Relaxed crystal structures

La2NiO5 (P21/m), relaxed in r2SCAN+U:
{"group": "P2_1/m", "cell": {"a": 3.934, "b": 17.285, "c": 4.05, "beta": 118.88}, "sites": [["La", "4f", 0.1666, 0.0899, 0.3332], ["Ni", "2e", 0.575, 0.25, 0.0647], ["O", "2e", 0.0928, 0.25, 0.2219], ["O", "4f", 0.1639, 0.5506, 0.3275], ["O", "4f", 0.4968, 0.6531, 0.9994]]}

La2NiO5 (P21/c), relaxed in r2SCAN+U:
{"group": "P2_1/c", "cell": {"a": 9.628, "b": 5.574, "c": 7.515, "beta": 100.88}, "sites": [["La", "4e", 0.1599, 0.2569, 0.0425], ["La", "4e", 0.4128, 0.7668, 0.1052], ["Ni", "4e", 0.1358, 0.7504, 0.2848], ["O", "4e", 1.007, 1.0134, 0.2922], ["O", "4e", 0.2768, -0.0248, 0.3418], ["O", "4e", 0.2685, 0.5132, 0.2972], ["O", "4e", 0.1335, 0.6823, 0.5339], ["O", "4e", 0.436, 0.2148, 0.1098]]}

La2NiO5 (C2/m), relaxed in r2SCAN+U:
{"group": "I2/m", "cell": {"a": 9.182, "b": 5.885, "c": 8.488, "beta": 94.09}, "sites": [["La", "4i", 0.3252, 0, 0.0993], ["La", "4i", 0.8599, 0, 0.323], ["Ni", "4g", 0, 0.2539, 0], ["O", "8j", 0.1849, 0.2433, 0.9158], ["O", "4i", 0.0619, 0, 0.1372], ["O", "4i", 0.0601, 0.5, 0.1315], ["O", "4h", 0.5, 0.2445, 0]]}

Y2NiO5 (C2/m), relaxed in r2SCAN+U:
{"group": "I2/m", "cell": {"a": 8.757, "b": 5.709, "c": 7.948, "beta": 95.35}, "sites": [["Y", "4i", 0.3277, 0, 0.0874], ["Y", "4i", 0.8607, 0, 0.3262], ["Ni", "4g", 0, 0.2535, 0], ["O", "8j", 0.1878, 0.242, 0.9064], ["O", "4i", 0.0703, 0, 0.1479], ["O", "4i", 0.0702, 0.5, 0.1413], ["O", "4h", 0.5, 0.2466, 0]]}

La2NiO5 (Cccm), relaxed in r2SCAN+U:
{"group": "Cccm", "cell": {"a": 13.645, "b": 5.604, "c": 5.33}, "sites": [["La", "8l", 0.1079, 0.7364, 0], ["Ni", "4e", 0.25, 0.25, 0], ["O", "8g", 0.2748, 0, 0.25], ["O", "8l", 0.115, 0.1652, 0], ["O", "4b", 0, 0.5, 0.25]]}

La2NiO5 (Cc), relaxed in r2SCAN+U:
{"group": "Cc", "cell": {"a": 5.81, "b": 12.806, "c": 5.544, "beta": 90.35}, "sites": [["La", "4a", 0, 0.1075, 0], ["La", "4a", 0.0313, 0.3749, 0.0139], ["Ni", "4a", 0.0121, 0.241, 0.5071], ["O", "4a", 0.0663, 0.412, 0.4797], ["O", "4a", 0.2601, 0.2244, 0.2506], ["O", "4a", 0.2691, 0.2532, 0.7483], ["O", "4a", 0.3671, 0.0362, 0.8685], ["O", "4a", 0.4466, 0.4236, 0.0554]]}

La2NiO5 (Cm), relaxed in r2SCAN+U:
{"group": "Cm", "cell": {"a": 5.531, "b": 5.46, "c": 68.887, "beta": 92.68}, "sites": [["Ni", "2a", 0, 0, 0], ["Ni", "2a", 0.0321, 0, 0.055], ["Ni", "2a", 0.0642, 0, 0.1101], ["Ni", "2a", 0.0964, 0, 0.1654], ["Ni", "2a", 0.1286, 0, 0.2206], ["Ni", "2a", 0.1608, 0, 0.2758], ["Ni", "2a", 0.193, 0, 0.3311], ["Ni", "2a", 0.2252, 0, 0.3864], ["Ni", "2a", 0.2574, 0, 0.4417], ["Ni", "2a", 0.2895, 0, 0.4973], ["O", "4b", 0.249, 0.2501, 0.9985], ["O", "4b", 0.2819, 0.25, 0.0548], ["O", "4b", 0.3142, 0.25, 0.1101], ["O", "4b", 0.3464, 0.25, 0.1653], ["O", "4b", 0.3786, 0.25, 0.2206], ["O", "4b", 0.4108, 0.25, 0.2758], ["O", "4b", 0.443, 0.25, 0.3311], ["O", "4b", 0.4752, 0.25, 0.3864], ["O", "4b", 0.5076, 0.2498, 0.4416], ["O", "4b", 0.5412, 0.2482, 0.4966], ["O", "2a", 0.0163, 0, 0.0278], ["O", "2a", 0.0479, 0, 0.0822], ["O", "2a", 0.0804, 0, 0.1378], ["O", "2a", 0.1125, 0, 0.193], ["O", "2a", 0.1447, 0, 0.2482], ["O", "2a", 0.177, 0, 0.3035], ["O", "2a", 0.209, 0, 0.3587], ["O", "2a", 0.2412, 0, 0.414], ["O", "2a", 0.2735, 0, 0.4697], ["O", "2a", 0.3025, 0, 0.5244], ["La", "2a", 0.5158, 0, 0.027], ["La", "2a", 0.5481, 0, 0.0825], ["La", "2a", 0.5803, 0, 0.1377], ["La", "2a", 0.6125, 0, 0.193], ["La", "2a", 0.6447, 0, 0.2482], ["La", "2a", 0.6769, 0, 0.3035], ["La", "2a", 0.7091, 0, 0.3587], ["La", "2a", 0.7412, 0, 0.4139], ["La", "2a", 0.7726, 0, 0.4689], ["La", "2a", 0.8042, 0, 0.523], ["O", "4b", 0.7501, 0.1313, 0.556], ["La", "2a", 0.3811, 0, 0.5774], ["O", "4b", 0.6344, 0.2512, 0.5971], ["La", "2a", 0.8852, 0, 0.6158], ["O", "4b", 0.5903, 0.136, 0.6421], ["La", "2a", 0.2796, 0, 0.6668], ["O", "4b", 0.5305, 0.2506, 0.6861], ["La", "2a", 0.7814, 0, 0.7052], ["O", "4b", 0.4802, 0.1371, 0.7305], ["La", "2a", 0.1767, 0, 0.7556], ["O", "4b", 0.4275, 0.2505, 0.7748], ["La", "2a", 0.6784, 0, 0.794], ["O", "4b", 0.3758, 0.1372, 0.8191], ["La", "2a", 0.0738, 0, 0.8443], ["O", "4b", 0.3247, 0.2505, 0.8635], ["La", "2a", 0.5755, 0, 0.8827], ["O", "4b", 0.2708, 0.1371, 0.9077], ["La", "2a", 0.9713, 0, 0.9332], ["O", "4b", 0.2216, 0.2502, 0.9522], ["La", "2a", 0.4834, 0, 0.9715]]}

La2NiO5 (P21), relaxed in r2SCAN+U:
{"group": "P2_1", "cell": {"a": 5.446, "b": 5.521, "c": 35.251, "beta": 95.04}, "sites": [["Ni", "2a", 0.75, -0.0008, 0], ["Ni", "2a", 0.7982, -0.0005, 0.1091], ["Ni", "2a", 0.2985, 0.4986, 0.109], ["Ni", "2a", 0.8475, -0.0012, 0.2183], ["Ni", "2a", 0.3473, 0.5, 0.2183], ["La", "2a", 0.274, 0.9984, 0.0546], ["La", "2a", 0.7742, 0.4996, 0.0544], ["La", "2a", 0.3232, -0.0016, 0.1633], ["La", "2a", 0.8229, 0.5003, 0.1628], ["La", "2a", 0.3614, 0.0078, 0.2715], ["La", "2a", 0.8621, 0.4885, 0.2695], ["La", "2a", 0.9286, 0.0012, 0.3772], ["La", "2a", 0.4293, 0.5008, 0.3772], ["La", "2a", 0.4728, 0.0005, 0.453], ["La", "2a", 0.9742, 0.5001, 0.4535], ["O", "2a", 0.0165, 0.2296, 0.993], ["O", "2a", 0.5168, 0.2691, 0.993], ["O", "2a", 0.7751, 0.0596, 0.0539], ["O", "2a", 0.2743, 0.4386, 0.0539], ["O", "2a", 0.029, 0.2713, 0.1154], ["O", "2a", 0.5286, 0.2263, 0.1153], ["O", "2a", 0.068, 0.7716, 0.103], ["O", "2a", 0.5683, 0.7263, 0.1028], ["O", "2a", 0.8189, 0.9416, 0.1645], ["O", "2a", 0.3226, 0.5575, 0.1645], ["O", "2a", 0.1169, 0.2275, 0.2118], ["O", "2a", 0.6178, 0.2734, 0.2119], ["O", "2a", 0.0749, 0.7239, 0.2236], ["O", "2a", 0.5744, 0.775, 0.2244], ["O", "2a", 0.8824, 0.0443, 0.2716], ["O", "2a", 0.3773, 0.4539, 0.2715], ["O", "2a", 0.4925, 0.0882, 0.3383], ["O", "2a", 0.3057, 0.8978, 0.3369], ["O", "2a", -0.0161, 0.427, 0.3379], ["O", "2a", 0.8016, 0.611, 0.3343], ["O", "2a", 0.2029, 0.2471, 0.4125], ["O", "2a", 0.6979, 0.753, 0.4122], ["O", "2a", 0.706, 0.2533, 0.419], ["O", "2a", 0.2014, 0.7477, 0.4186], ["O", "2a", 0.2497, 0.25, 0.5]]}

La2NiO5 (Pc), relaxed in r2SCAN+U:
{"group": "Pc", "cell": {"a": 27.706, "b": 5.531, "c": 5.517, "beta": 88.64}, "sites": [["Ni", "2a", 0, 0.7459, 0], ["Ni", "2a", 0.1352, 0.7516, -0.0329], ["Ni", "2a", 0.2723, 0.7506, -0.0548], ["Ni", "2a", 0.4102, 0.7487, -0.0748], ["La", "2a", 0.0646, 0.7509, 0.4992], ["La", "2a", 0.2037, 0.7452, 0.4337], ["La", "2a", 0.3405, 0.7521, 0.4559], ["La", "2a", 0.476, 0.7602, 0.3976], ["La", "2a", 0.6084, 0.7477, -0.1081], ["La", "2a", 0.703, 0.7577, 0.3909], ["La", "2a", 0.8319, 0.7457, 0.0134], ["La", "2a", 0.9265, 0.749, 0.5109], ["O", "2a", -0.0009, 0.002, 0.2469], ["O", "2a", 0.9897, 0.5046, 0.2539], ["O", "2a", 0.1239, 0.9732, 0.2463], ["O", "2a", 0.1445, 0.4735, 0.1881], ["O", "2a", 0.2816, -0.0157, 0.2094], ["O", "2a", 0.2632, 0.4839, 0.1804], ["O", "2a", 0.4013, 0.9772, 0.1999], ["O", "2a", 0.4183, 0.4748, 0.1483], ["O", "2a", 0.0684, 0.6848, -0.0319], ["O", "2a", 0.2025, 0.8178, -0.0349], ["O", "2a", 0.3422, 0.686, -0.0736], ["O", "2a", 0.4774, 0.7976, -0.0769], ["O", "2a", 0.5607, 0.8321, 0.4833], ["O", "2a", 0.5586, 0.647, 0.2967], ["O", "2a", 0.6564, -0.0043, 0.1384], ["O", "2a", 0.659, 0.4966, 0.1359], ["O", "2a", 0.7639, 0.8779, 0.7367], ["O", "2a", 0.7783, 0.6452, 0.6294], ["O", "2a", 0.8781, -0.0002, 0.2659], ["O", "2a", 0.8801, 0.5003, 0.2686]]}

La2NiO5 (P21/c), relaxed in r2SCAN:
{"group": "P2_1/c", "cell": {"a": 9.691, "b": 5.58, "c": 7.45, "beta": 100.84}, "sites": [["La", "4e", 0.1602, 0.2571, 0.0429], ["La", "4e", 0.4115, 0.7683, 0.1049], ["Ni", "4e", 0.1347, 0.7503, 0.2846], ["O", "4e", 0.0062, 0.0121, 0.2937], ["O", "4e", 0.2739, 0.9744, 0.341], ["O", "4e", 0.2669, 0.516, 0.2974], ["O", "4e", 0.13, 0.6796, 0.5332], ["O", "4e", 0.4368, 0.2157, 0.1101]]}

La2NiO5 (C2/c), relaxed in r2SCAN:
{"group": "C2/c", "cell": {"a": 11.017, "b": 5.499, "c": 7.594, "beta": 110.37}, "sites": [["La", "8f", 0.1679, 0.5232, 0.3326], ["Ni", "4a", 0, 0, 0], ["O", "4e", 0, 0.886, 0.25], ["O", "8f", 0.1325, 0.234, 0.0927], ["O", "8f", 0.1325, 0.77, 0.0391]]}

La2NiO5 (Pc), relaxed in r2SCAN+U:
{"group": "Pc", "cell": {"a": 5.689, "b": 13.231, "c": 5.441, "beta": 89.84}, "sites": [["La", "2a", 0, 0.1105, 0], ["La", "2a", 0.5281, 0.1269, 0.5147], ["La", "2a", 0.0076, 0.3897, 0.0033], ["La", "2a", 0.5443, 0.4062, 0.5046], ["Ni", "2a", 0.0186, 0.2445, 0.5031], ["Ni", "2a", 0.4964, 0.2599, 0.0063], ["O", "2a", 0.2491, 0.2191, 0.2573], ["O", "2a", 0.2469, 0.2293, 0.7541], ["O", "2a", 0.7685, 0.2614, 0.7485], ["O", "2a", 0.7689, 0.2545, 0.2549], ["O", "2a", 0.3826, 0.0373, 0.8904], ["O", "2a", 0.5628, 0.1, 1.005], ["O", "2a", 0.9467, 0.0811, 0.5157], ["O", "2a", 0.098, 0.3827, 0.4945], ["O", "2a", 0.418, 0.4074, 0.0088], ["O", "2a", 0.7917, 0.5, 0.2551]]}

La2NiO5 (P21/c), relaxed in r2SCAN+U:
{"group": "P2_1/c", "cell": {"a": 27.919, "b": 5.496, "c": 5.437, "beta": 89.55}, "sites": [["La", "4e", 0.048, 0.0001, 0.2475], ["La", "4e", 0.1822, 0.5086, 0.2329], ["La", "4e", 0.3175, 0.0006, 0.7669], ["La", "4e", 0.4488, 0.5102, 0.2521], ["Ni", "4e", 0.2491, 0.4992, 0.7509], ["Ni", "4e", 0.3887, 0.0015, 0.2541], ["O", "4e", 0.0003, 0.2498, 0.4927], ["O", "4e", 0.0981, 0.5822, 0.3314], ["O", "4e", 0.1003, 0.1043, 0.6446], ["O", "4e", 0.182, 0.545, 0.7577], ["O", "4e", 0.2424, 0.283, 0.4676], ["O", "4e", 0.2579, 0.779, 0.5303], ["O", "4e", 0.3169, 0.0553, 0.2463], ["O", "4e", 0.3833, 0.7485, 0.5025], ["O", "4e", 0.3956, 0.2481, 0.5055], ["O", "4e", 0.4666, 0.5403, 0.7512]]}
